Relaxed structures from a DFT study of an adlayer of N(CH3)2 on Si-terminated hexagonal MoSi2(10-11)

They can include metastable forms and reference structures, such as a clean host or a free molecule. Learned potentials proposed many of the starting structures, and made any amorphous part.

A slab (C12H36Mo18N6Si42), relaxed in rev-vdW-DF2 with the first 27 atoms held:
114
Lattice="10.3614 0 0 -1.1248 10.3002 0 0 0 25" pbc="T T F"
Si 4.466 0.665 6
Si 9.451 2.389 6.018
Si 7.545 4.098 6
Si 2.169 5.822 6.018
Si 0.262 7.532 6
Si 5.248 9.255 6.018
Si 1.502 1.751 6.596
Si 4.58 5.184 6.596
Si 7.659 8.617 6.596
Si 7.383 1.099 7.139
Mo 5.476 2.832 7.148
Si 0.1 4.532 7.139
Mo 8.555 6.265 7.148
Si 3.179 7.965 7.139
Mo 1.273 9.699 7.148
Mo 9.818 0.487 7.717
Mo 2.536 3.92 7.717
Mo 5.614 7.354 7.717
Si 3.408 1.566 8.296
Mo 8.417 3.292 8.287
Si 6.487 4.999 8.296
Mo 1.134 6.726 8.287
Si -0.796 8.433 8.296
Mo 4.213 10.159 8.287
Si 0.491 2.657 8.839
Si 3.57 6.09 8.839
Si 6.649 9.524 8.839
Si 1.417 0.357 9.352
Si 6.353 2.096 9.426
Si 4.487 3.787 9.374
Si 9.431 5.543 9.398
Si 7.541 7.246 9.363
Si 2.179 8.986 9.428
Si 8.739 1.442 10.033
Si 1.463 4.857 10.035
Si 4.582 8.325 10.058
Mo 2.398 2.529 10.45
Si 7.362 4.254 10.525
Mo 8.559 9.425 10.482
Si 4.315 0.846 10.621
Mo 5.412 5.949 10.556
Si 0.068 7.717 10.59
Mo 2.463 7.001 11.109
Mo 6.75 0.163 11.197
Mo 9.783 3.577 11.224
Si 0.304 1.25 11.593
Si 3.423 4.72 11.611
Mo 8.336 6.461 11.583
Mo 5.329 3.073 11.696
Mo 1.085 9.939 11.673
Si 6.333 8.009 11.939
Si 0.367 5.787 12.103
Si 7.685 2.367 12.176
Si 3.44 9.255 12.181
Si 2.651 1.808 12.836
Si 4.223 7.11 12.939
Si 8.86 8.538 12.887
Si 6.935 4.866 13.051
Si 7.129 10.091 13.241
Si 0.816 3.193 13.281
N 4.216 2.364 13.676
N 0.076 9.125 13.724
H 1.117 7.266 13.773
H 4.903 0.38 13.985
H 3.016 4.032 14.133
H 0.357 0.669 14.412
H 4.722 4.31 14.414
C 0.851 8.098 14.433
C 4.847 1.336 14.52
C 3.935 3.559 14.494
H 9.558 5.177 14.537
H 7.88 2.382 14.641
H 7.782 7.011 14.555
N 3.996 7.044 14.687
H 5.872 1.615 14.776
N 6.936 5.11 14.813
H 2.371 5.697 14.79
H 1.788 8.555 14.785
C -0.116 10.161 14.756
N 8.222 0.315 14.937
H 5.239 8.733 14.92
H 1.994 0.283 15.01
N 0.566 3.638 14.956
H 0.287 7.713 15.305
C 8.143 1.667 15.435
C -0.307 4.706 15.395
C 3.051 6.252 15.449
C 7.381 6.377 15.358
H 4.268 1.183 15.454
C 4.474 8.171 15.471
H 3.791 3.283 15.552
H 6.131 3.317 15.605
H 7.659 8.732 15.709
H 3.646 8.871 15.714
H -0.532 9.709 15.671
H 9.118 1.988 15.847
H 1.883 2.199 15.756
H 6.542 6.896 15.843
C 6.478 4.296 15.924
H 0.265 5.477 15.947
C 1.213 3 16.087
H 9.28 4.317 16.08
H 3.558 5.536 16.125
H 8.167 6.234 16.126
H 2.435 6.907 16.092
C 7.361 9.726 16.056
H 7.402 1.74 16.253
H 4.901 7.835 16.435
H 5.655 4.798 16.472
H 1.8 3.734 16.671
H 7.3 4.152 16.653
H 6.46 9.622 16.693
H 8.161 10.129 16.704
H 0.465 2.562 16.777

A slab (C12H36Mo18N6Si42), relaxed in rev-vdW-DF2 with the first 27 atoms held:
114
Lattice="10.3614 0 0 -1.1248 10.3002 0 0 0 25" pbc="T T F"
Si 4.466 0.665 6
Si 9.451 2.389 6.018
Si 7.545 4.098 6
Si 2.169 5.822 6.018
Si 0.262 7.532 6
Si 5.248 9.255 6.018
Si 1.502 1.751 6.596
Si 4.58 5.184 6.596
Si 7.659 8.617 6.596
Si 7.383 1.099 7.139
Mo 5.476 2.832 7.148
Si 0.1 4.532 7.139
Mo 8.555 6.265 7.148
Si 3.179 7.965 7.139
Mo 1.273 9.699 7.148
Mo 9.818 0.487 7.717
Mo 2.536 3.92 7.717
Mo 5.614 7.354 7.717
Si 3.408 1.566 8.296
Mo 8.417 3.292 8.287
Si 6.487 4.999 8.296
Mo 1.134 6.726 8.287
Si -0.796 8.433 8.296
Mo 4.213 10.159 8.287
Si 0.491 2.657 8.839
Si 3.57 6.09 8.839
Si 6.649 9.524 8.839
Si 1.411 0.362 9.379
Si 6.354 2.124 9.42
Si 4.484 3.795 9.367
Si 9.434 5.551 9.444
Si 7.571 7.241 9.374
Si 2.149 8.995 9.436
Si 8.748 1.443 10.033
Si 1.435 4.892 10.095
Si 4.521 8.339 10.063
Mo 2.399 2.556 10.434
Mo 5.473 5.993 10.428
Mo 8.559 9.419 10.457
Si 7.347 4.296 10.625
Si 4.288 0.842 10.665
Si 0.078 7.7 10.674
Mo 9.749 3.576 11.14
Mo 2.493 7.039 11.11
Mo 6.732 0.189 11.155
Si 0.307 1.327 11.65
Mo 5.277 3.13 11.688
Si 3.368 4.763 11.668
Mo 8.358 6.553 11.698
Si 6.4 8.145 11.694
Mo 1.085 10.002 11.712
Si 7.663 2.339 12.101
Si 3.495 9.153 12.215
Si 0.399 5.678 12.279
Si 5.711 5.353 12.845
Si 2.629 2.027 12.866
Si 8.86 8.702 12.884
Si 4.075 7.007 13.281
Si 7.099 10.209 13.258
Si 0.963 3.633 13.506
H 8.142 3.927 13.684
N 7.267 5.849 13.72
N 0.078 9.223 13.723
H 5.382 0.558 13.8
N 4.242 2.36 13.761
H 1.067 7.332 13.808
H 0.37 0.778 14.375
H 3.6 4.269 14.395
C 7.969 4.751 14.376
H 6.532 7.716 14.434
C 4.749 1.16 14.462
H 7.168 2.316 14.528
C 0.812 8.179 14.454
H 8.941 5.119 14.693
C -0.139 10.252 14.747
H 3.926 0.525 14.83
C 4.122 3.4 14.798
C 7.032 6.817 14.804
H 1.755 8.599 14.829
N 8.048 0.452 14.936
H 1.969 0.342 15.045
N 3.775 7.336 15.001
H 4.787 9.184 15.011
H 5.125 3.723 15.127
H 8.006 7.104 15.238
H 5.345 1.463 15.33
C 7.76 1.821 15.308
N 0.752 3.821 15.274
H 7.408 4.399 15.264
H 0.212 7.827 15.316
H 2.704 5.577 15.42
H 0.187 5.849 15.367
H 8.69 2.403 15.456
H 6.414 6.358 15.602
H -0.605 9.809 15.643
H 1.665 1.982 15.735
H 3.576 3.022 15.681
C 4.284 8.492 15.699
H 7.693 9.007 15.847
C 3.272 6.357 15.935
C 0.295 4.979 16.021
C 7.314 9.997 16.114
C 1.078 2.765 16.216
H 3.474 9.044 16.225
H 7.182 1.861 16.253
H 9.693 4.792 16.537
H 4.081 5.875 16.531
H 5.015 8.191 16.478
H 9.222 0.228 16.688
H 0.174 2.303 16.664
H 2.592 6.847 16.661
H 1.026 5.233 16.809
H 6.45 9.87 16.793
H 1.678 3.174 17.052

A slab (C12H36Mo18N6Si42), relaxed in rev-vdW-DF2 with the first 27 atoms held:
114
Lattice="10.3614 0 0 -1.1248 10.3002 0 0 0 25" pbc="T T F"
Si 4.466 0.665 6
Si 9.451 2.389 6.018
Si 7.545 4.098 6
Si 2.169 5.822 6.018
Si 0.262 7.532 6
Si 5.248 9.255 6.018
Si 1.502 1.751 6.596
Si 4.58 5.184 6.596
Si 7.659 8.617 6.596
Si 7.383 1.099 7.139
Mo 5.476 2.832 7.148
Si 0.1 4.532 7.139
Mo 8.555 6.265 7.148
Si 3.179 7.965 7.139
Mo 1.273 9.699 7.148
Mo 9.818 0.487 7.717
Mo 2.536 3.92 7.717
Mo 5.614 7.354 7.717
Si 3.408 1.566 8.296
Mo 8.417 3.292 8.287
Si 6.487 4.999 8.296
Mo 1.134 6.726 8.287
Si -0.796 8.433 8.296
Mo 4.213 10.159 8.287
Si 0.491 2.657 8.839
Si 3.57 6.09 8.839
Si 6.649 9.524 8.839
Si 1.412 0.361 9.363
Si 6.349 2.118 9.428
Si 4.487 3.799 9.371
Si 9.435 5.555 9.444
Si 7.57 7.234 9.378
Si 2.152 8.995 9.43
Si 8.731 1.442 10.045
Si 1.442 4.895 10.08
Si 4.525 8.336 10.069
Mo 2.397 2.557 10.414
Mo 8.558 9.416 10.449
Mo 5.477 5.992 10.452
Si 7.344 4.295 10.63
Si 4.286 0.838 10.676
Si 0.08 7.7 10.664
Mo 9.741 3.572 11.13
Mo 2.497 7.045 11.114
Mo 6.727 0.186 11.197
Si 0.299 1.316 11.626
Mo 5.265 3.122 11.702
Si 3.358 4.761 11.683
Mo 8.375 6.557 11.716
Si 6.436 8.152 11.665
Mo 1.083 9.992 11.683
Si 7.658 2.364 12.138
Si 0.416 5.692 12.243
Si 3.499 9.126 12.213
Si 2.573 1.991 12.815
Si 5.754 5.324 12.89
Si 8.866 8.761 12.883
Si 7.076 10.247 13.317
Si 0.92 3.592 13.356
Si 4.082 6.938 13.352
N 0.105 9.245 13.727
N 4.138 2.312 13.754
H 8.27 3.924 13.835
N 7.327 5.834 13.76
H 1.054 7.344 13.771
H 5.592 0.79 14.059
H 3.925 0.247 14.204
H 0.39 0.776 14.343
C 4.603 1.083 14.423
H 3.505 4.227 14.361
H 6.561 7.721 14.412
C 0.783 8.16 14.449
C 8.018 4.762 14.492
H 6.935 2.252 14.662
C -0.085 10.293 14.739
C 3.965 3.334 14.797
C 7.109 6.857 14.799
H 8.956 5.162 14.895
H 1.71 8.544 14.894
H 4.5 9.323 14.857
H 2.006 0.446 15.012
N 8.005 0.462 15.005
N 0.604 3.858 15.079
H 1.467 5.775 15.104
N 3.934 7.318 15.092
H 4.945 3.618 15.217
H 8.094 7.196 15.163
H 7.394 4.405 15.333
H 0.138 7.766 15.258
H 4.631 1.222 15.513
C 7.366 1.674 15.49
H 10.078 2.005 15.521
H 3.317 2.961 15.616
C 4.157 8.638 15.636
H 6.558 6.424 15.654
H -0.523 9.868 15.657
C 0.962 5.072 15.775
H 3.752 5.349 15.844
H 7.874 9.084 15.816
H 8.091 2.316 16.016
C 0.226 2.831 16.023
H 3.256 9.06 16.13
C 7.371 9.999 16.142
H 6.567 1.432 16.214
H 0.075 5.581 16.216
C 3.91 6.368 16.188
H 4.944 8.589 16.413
H 1.098 2.426 16.584
H 1.643 4.845 16.617
H 9.203 0.295 16.748
H 9.891 3.247 16.778
H 4.854 6.4 16.771
H 6.536 9.719 16.81
H 3.096 6.618 16.897

A slab (C14H42Mo18N7Si42), relaxed in rev-vdW-DF2 with the first 27 atoms held:
123
Lattice="10.3614 0 0 -1.1248 10.3002 0 0 0 25" pbc="T T F"
Si 4.466 0.665 6
Si 9.451 2.389 6.018
Si 7.545 4.098 6
Si 2.169 5.822 6.018
Si 0.262 7.532 6
Si 5.248 9.255 6.018
Si 1.502 1.751 6.596
Si 4.58 5.184 6.596
Si 7.659 8.617 6.596
Si 7.383 1.099 7.139
Mo 5.476 2.832 7.148
Si 0.1 4.532 7.139
Mo 8.555 6.265 7.148
Si 3.179 7.965 7.139
Mo 1.273 9.699 7.148
Mo 9.818 0.487 7.717
Mo 2.536 3.92 7.717
Mo 5.614 7.354 7.717
Si 3.408 1.566 8.296
Mo 8.417 3.292 8.287
Si 6.487 4.999 8.296
Mo 1.134 6.726 8.287
Si -0.796 8.433 8.296
Mo 4.213 10.159 8.287
Si 0.491 2.657 8.839
Si 3.57 6.09 8.839
Si 6.649 9.524 8.839
Si 1.409 0.36 9.385
Si 6.381 2.118 9.432
Si 4.491 3.793 9.363
Si 9.429 5.551 9.421
Si 7.546 7.235 9.39
Si 2.146 8.948 9.445
Si 8.737 1.463 10.042
Si 1.468 4.886 10.004
Si 4.516 8.362 10.054
Si 4.328 0.718 10.493
Mo 5.416 6.012 10.459
Mo 8.526 9.452 10.477
Mo 2.351 2.545 10.56
Si 7.348 4.307 10.617
Si 0.004 7.747 10.658
Mo 9.784 3.586 11.13
Mo 2.44 7.01 11.13
Mo 6.748 0.174 11.153
Mo 5.33 3.079 11.646
Si 3.44 4.706 11.642
Si 0.3 1.226 11.657
Mo 8.286 6.493 11.714
Si 6.425 8.133 11.711
Mo 1.127 9.908 11.676
Si 0.306 5.778 12.087
Si 7.712 2.373 12.271
Si 3.632 1.546 12.605
Si 4.471 7.069 12.57
Si 1.388 3.589 12.715
Si 7.516 10.209 12.836
Si 3.452 9.315 12.91
Si 6.526 4.863 13.299
Si 8.708 8.303 13.643
N 0.117 8.995 13.655
H 1.826 7.701 13.787
N 8.25 1.446 13.915
N 5.023 6.113 14.037
H 0.735 0.673 14.184
H 0.308 6.939 14.172
H 6.605 0.164 14.349
H 10.082 2.396 14.288
H 3.944 4.328 14.286
H 2.935 5.767 14.348
C 0.868 7.881 14.278
H 6.258 1.892 14.393
N 1.491 3.605 14.472
C 7.007 1.138 14.65
H -0.095 4.976 14.598
C 0.168 10.131 14.602
H 2.33 0.135 14.72
C 3.909 5.361 14.652
C 9.198 2.074 14.837
H 2.954 2.16 14.822
H 6.803 6.978 14.757
H 5.413 8.056 14.841
N 3.396 9.419 14.779
H 4.539 1.231 14.88
N 6.901 4.33 15.009
C 5.734 7.016 14.969
H 8.511 5.643 15.134
C 0.691 4.544 15.229
H 8.71 2.945 15.275
H 1.014 8.064 15.341
C 2.253 2.783 15.38
H 5.189 3.144 15.434
H 3.239 7.388 15.403
H 6.893 9.529 15.447
C 4.479 0.359 15.535
N 8.513 8.195 15.472
H 9.483 1.367 15.63
H 1.313 5.361 15.648
H -0.251 9.87 15.59
H 7.206 1.148 15.727
H 3.983 5.377 15.747
C 7.868 5.057 15.797
C 3.317 8.394 15.807
C 5.994 3.684 15.941
H 1.59 2.124 15.977
H 5.561 6.709 16.008
H 3.553 0.427 16.141
H 2.83 3.398 16.096
H 0.207 4.035 16.08
H -0.421 6.749 16.15
C 7.578 9.063 16.153
H 5.313 0.409 16.262
H 8.489 4.377 16.416
H 7.382 5.745 16.514
C 9.331 7.58 16.507
H 4.189 8.441 16.489
H 2.431 8.567 16.452
H 6.544 2.969 16.587
H 5.534 4.418 16.637
H 8.095 9.869 16.724
H 6.973 8.5 16.896
H -0.349 8.317 16.993
H 8.683 7.19 17.316

A slab (C14H42Mo18N7Si42), relaxed in rev-vdW-DF2 with the first 27 atoms held:
123
Lattice="10.3614 0 0 -1.1248 10.3002 0 0 0 25" pbc="T T F"
Si 4.466 0.665 6
Si 9.451 2.389 6.018
Si 7.545 4.098 6
Si 2.169 5.822 6.018
Si 0.262 7.532 6
Si 5.248 9.255 6.018
Si 1.502 1.751 6.596
Si 4.58 5.184 6.596
Si 7.659 8.617 6.596
Si 7.383 1.099 7.139
Mo 5.476 2.832 7.148
Si 0.1 4.532 7.139
Mo 8.555 6.265 7.148
Si 3.179 7.965 7.139
Mo 1.273 9.699 7.148
Mo 9.818 0.487 7.717
Mo 2.536 3.92 7.717
Mo 5.614 7.354 7.717
Si 3.408 1.566 8.296
Mo 8.417 3.292 8.287
Si 6.487 4.999 8.296
Mo 1.134 6.726 8.287
Si -0.796 8.433 8.296
Mo 4.213 10.159 8.287
Si 0.491 2.657 8.839
Si 3.57 6.09 8.839
Si 6.649 9.524 8.839
Si 1.405 0.362 9.39
Si 6.382 2.116 9.427
Si 4.488 3.795 9.353
Si 9.427 5.552 9.418
Si 7.542 7.241 9.379
Si 2.144 8.944 9.443
Si 1.466 4.889 10.014
Si 8.74 1.465 10.05
Si 4.517 8.362 10.066
Si 4.318 0.721 10.476
Mo 5.412 6.008 10.462
Mo 8.523 9.453 10.477
Mo 2.336 2.543 10.583
Si 7.351 4.297 10.594
Si 0.011 7.748 10.652
Mo 9.773 3.591 11.144
Mo 2.455 7.023 11.139
Mo 6.744 0.181 11.154
Mo 5.324 3.073 11.611
Si 3.421 4.693 11.646
Si 0.294 1.234 11.683
Mo 8.276 6.502 11.668
Si 6.409 8.135 11.733
Mo 1.119 9.902 11.672
Si 0.305 5.777 12.086
Si 7.715 2.385 12.292
Si 3.677 1.513 12.605
Si 4.489 7.024 12.601
Si 1.394 3.666 12.797
Si 7.485 10.227 12.842
Si 3.463 9.293 12.883
Si 6.545 4.885 13.134
Si 8.656 8.305 13.632
N 0.087 8.94 13.651
H 1.792 7.643 13.798
N 8.234 1.45 13.959
N 5.116 6.014 14.042
H 0.248 6.882 14.105
H 0.848 0.64 14.183
H 4.103 4.176 14.286
H 9.277 4.41 14.335
C 0.817 7.812 14.262
H 6.535 0.236 14.351
H 6.251 1.977 14.444
H 10.082 2.375 14.387
H 3.057 5.592 14.369
N 1.585 3.583 14.563
C 0.196 10.053 14.608
C 6.971 1.185 14.679
H 2.68 1.813 14.653
N 7.215 4.311 14.711
C 4.041 5.208 14.659
N 3.411 9.374 14.746
H 5.622 7.95 14.771
H 1.253 10.252 14.761
H 4.524 1.19 14.946
C 9.246 1.914 14.916
H 8.579 5.936 14.85
H 6.89 6.741 14.947
C 8.528 4.851 15.004
H 0.615 5.405 14.995
C 5.815 6.897 15.005
C 2.267 2.566 15.322
H 3.299 7.315 15.257
H 0.928 7.96 15.339
H 6.839 9.558 15.428
H 9.603 1.064 15.509
C 1.112 4.581 15.504
N 8.454 8.216 15.466
C 4.482 0.283 15.555
H 8.804 2.642 15.599
H -0.271 9.81 15.58
H 5.553 3.435 15.687
C 3.348 8.3 15.719
H 7.158 1.158 15.759
H 4.128 5.221 15.753
H 3.099 2.99 15.92
C 6.488 3.961 15.917
H 1.579 2.063 16.035
H 8.797 4.639 16.05
H 5.478 6.697 16.028
H 1.95 4.994 16.096
C 7.486 9.049 16.142
H 3.56 0.309 16.171
H 0.409 4.129 16.227
H -0.465 6.786 16.16
H 5.319 0.307 16.28
H 4.211 8.336 16.41
H 2.45 8.412 16.362
C 9.178 7.521 16.521
H 7.089 3.284 16.554
H 6.241 4.837 16.554
H 6.841 8.453 16.823
H 7.978 9.814 16.785
H 8.467 6.982 17.183
H -0.635 8.243 17.169

A slab (C14H42Mo18N7Si42), relaxed in rev-vdW-DF2 with the first 27 atoms held:
123
Lattice="10.3614 0 0 -1.1248 10.3002 0 0 0 25" pbc="T T F"
Si 4.466 0.665 6
Si 9.451 2.389 6.018
Si 7.545 4.098 6
Si 2.169 5.822 6.018
Si 0.262 7.532 6
Si 5.248 9.255 6.018
Si 1.502 1.751 6.596
Si 4.58 5.184 6.596
Si 7.659 8.617 6.596
Si 7.383 1.099 7.139
Mo 5.476 2.832 7.148
Si 0.1 4.532 7.139
Mo 8.555 6.265 7.148
Si 3.179 7.965 7.139
Mo 1.273 9.699 7.148
Mo 9.818 0.487 7.717
Mo 2.536 3.92 7.717
Mo 5.614 7.354 7.717
Si 3.408 1.566 8.296
Mo 8.417 3.292 8.287
Si 6.487 4.999 8.296
Mo 1.134 6.726 8.287
Si -0.796 8.433 8.296
Mo 4.213 10.159 8.287
Si 0.491 2.657 8.839
Si 3.57 6.09 8.839
Si 6.649 9.524 8.839
Si 7.577 7.218 9.344
Si 1.383 0.37 9.363
Si 4.478 3.804 9.377
Si 9.436 5.524 9.433
Si 2.158 8.997 9.415
Si 6.353 2.114 9.454
Si 4.525 8.31 10.039
Si 8.729 1.503 10.065
Si 1.456 4.905 10.052
Mo 2.349 2.572 10.446
Mo 5.479 5.972 10.455
Si 0.142 7.611 10.515
Mo 8.489 9.433 10.505
Si 4.239 0.872 10.666
Si 7.345 4.224 10.659
Mo 6.685 0.16 11.173
Mo 9.779 3.646 11.158
Mo 2.546 7.037 11.179
Si 6.459 8.144 11.536
Mo 8.377 6.534 11.613
Mo 1.044 9.933 11.631
Mo 5.252 3.077 11.663
Si 3.286 4.646 11.743
Si 0.24 1.257 11.769
Si 3.461 9.198 12.133
Si 0.489 5.769 12.473
Si 7.585 2.509 12.644
Si -0.725 8.465 12.573
Si 1.386 3.321 12.689
Si 8.617 0.127 12.758
Si 5.795 5.221 12.849
Si 3.932 6.57 13.388
Si 2.384 1.368 13.573
N 7.312 6.005 13.603
N 4.084 2.196 13.767
H 6.122 7.757 13.862
H 4.631 0.173 13.962
H 8.801 4.56 14.023
H 1.461 8.034 14.102
H 5.967 1.273 14.164
N 0.899 6.023 14.204
C 4.91 1.149 14.387
N 7.814 2.612 14.428
C 6.904 7.18 14.37
H 9.874 2.09 14.454
H 4.446 4.133 14.549
C 8.335 5.428 14.478
H 7.777 7.818 14.476
N 7.554 9.989 14.454
H 9.086 6.208 14.621
H 5.482 9.692 14.597
H 2.8 3.632 14.68
H -0.731 10.019 14.75
C 3.829 3.264 14.76
H 0.68 4.07 14.844
C 0.918 7.339 14.758
H 6.039 3.589 14.941
H -0.101 7.758 14.908
H 3.344 8.902 15.045
C 9.068 2.422 15.119
N 3.965 6.909 15.137
H 1.6 9.453 15.205
C 6.351 9.852 15.241
N 2.027 1.095 15.325
C 0.827 5.066 15.269
C 8.712 9.774 15.288
C 6.851 3.043 15.418
H 6.543 6.885 15.367
H 4.752 1.093 15.477
H 7.92 5.196 15.469
H 9.366 3.363 15.608
H 5.176 5.256 15.729
H 8.755 8.732 15.661
H 3.996 2.923 15.793
H 1.384 7.309 15.751
C 3.657 8.165 15.784
H 7.3 0.435 15.883
H 8.952 1.696 15.937
H 1.761 5.073 15.862
H 6.454 8.988 15.919
H 6.419 2.21 16
H 1.204 2.932 15.991
H -0.005 5.258 15.979
C 1.335 10.182 15.963
C 4.491 5.997 16.148
H 9.798 0.106 16.192
H 7.327 3.699 16.164
H 4.544 8.556 16.31
C 1.589 1.993 16.371
H 3.336 0.047 16.628
H 2.869 8.062 16.551
H 0.539 9.748 16.604
H 3.684 5.459 16.684
H 5.056 6.568 16.907
H 0.791 1.517 16.977
H 2.415 2.226 17.079

A slab (C14H42Mo18N7Si42), relaxed in rev-vdW-DF2 with the first 27 atoms held:
123
Lattice="10.3614 0 0 -1.1248 10.3002 0 0 0 25" pbc="T T F"
Si 4.466 0.665 6
Si 9.451 2.389 6.018
Si 7.545 4.098 6
Si 2.169 5.822 6.018
Si 0.262 7.532 6
Si 5.248 9.255 6.018
Si 1.502 1.751 6.596
Si 4.58 5.184 6.596
Si 7.659 8.617 6.596
Si 7.383 1.099 7.139
Mo 5.476 2.832 7.148
Si 0.1 4.532 7.139
Mo 8.555 6.265 7.148
Si 3.179 7.965 7.139
Mo 1.273 9.699 7.148
Mo 9.818 0.487 7.717
Mo 2.536 3.92 7.717
Mo 5.614 7.354 7.717
Si 3.408 1.566 8.296
Mo 8.417 3.292 8.287
Si 6.487 4.999 8.296
Mo 1.134 6.726 8.287
Si -0.796 8.433 8.296
Mo 4.213 10.159 8.287
Si 0.491 2.657 8.839
Si 3.57 6.09 8.839
Si 6.649 9.524 8.839
Si 7.577 7.218 9.344
Si 1.383 0.37 9.362
Si 4.477 3.804 9.377
Si 9.436 5.524 9.434
Si 2.158 8.997 9.415
Si 6.352 2.114 9.454
Si 4.525 8.309 10.04
Si 8.728 1.503 10.065
Si 1.457 4.904 10.052
Mo 2.349 2.571 10.446
Mo 5.479 5.971 10.456
Si 0.142 7.611 10.516
Mo 8.488 9.433 10.506
Si 4.239 0.872 10.666
Si 7.345 4.223 10.66
Mo 6.685 0.159 11.173
Mo 9.78 3.644 11.158
Mo 2.546 7.036 11.181
Si 6.459 8.142 11.537
Mo 8.378 6.534 11.614
Mo 1.044 9.932 11.63
Mo 5.252 3.075 11.662
Si 3.286 4.645 11.745
Si 0.241 1.257 11.767
Si 3.46 9.198 12.134
Si 0.493 5.767 12.474
Si 7.582 2.502 12.643
Si -0.724 8.465 12.573
Si 1.387 3.32 12.69
Si 8.614 0.12 12.757
Si 5.795 5.217 12.849
Si 3.935 6.57 13.39
Si 2.38 1.364 13.573
N 7.316 5.996 13.6
N 4.08 2.192 13.77
H 6.129 7.747 13.868
H 4.618 0.166 13.97
H 8.808 4.551 14.01
H 1.457 8.032 14.102
H 5.961 1.261 14.161
N 0.902 6.021 14.207
C 4.903 1.143 14.389
N 7.809 2.606 14.427
C 6.912 7.169 14.372
H 9.868 2.086 14.458
H 4.425 4.136 14.545
C 8.342 5.417 14.47
H 7.786 7.806 14.476
N 7.549 9.982 14.453
H 9.093 6.196 14.614
H 5.477 9.678 14.589
H 2.787 3.614 14.695
C 3.821 3.259 14.763
H 0.681 4.068 14.847
C 0.916 7.337 14.76
H -0.737 10.021 14.758
H 6.025 3.571 14.932
H -0.105 7.754 14.907
C 9.061 2.417 15.122
N 3.969 6.904 15.141
H 3.343 8.896 15.058
H 1.606 9.453 15.202
C 6.344 9.842 15.236
N 2.022 1.09 15.324
C 0.828 5.064 15.272
C 8.705 9.77 15.291
C 6.842 3.037 15.413
H 6.555 6.872 15.37
H 4.751 1.091 15.479
H 7.931 5.18 15.462
H 9.358 3.358 15.612
H 5.182 5.248 15.726
H 8.752 8.727 15.66
H 4.003 2.921 15.795
H 1.381 7.31 15.752
C 3.655 8.155 15.793
H 7.288 0.424 15.877
H 8.942 1.691 15.939
H 1.761 5.07 15.867
H 6.446 8.978 15.914
H 6.419 2.204 16.002
H 1.179 2.917 15.991
H -0.006 5.257 15.981
C 1.334 10.178 15.961
C 4.496 5.987 16.148
H 9.783 0.097 16.198
H 7.311 3.704 16.155
H 4.54 8.545 16.325
C 1.58 1.985 16.371
H 3.332 0.046 16.629
H 2.866 8.047 16.558
H 0.538 9.737 16.598
H 3.691 5.447 16.683
H 5.062 6.557 16.908
H 0.791 1.5 16.982
H 2.407 2.23 17.074
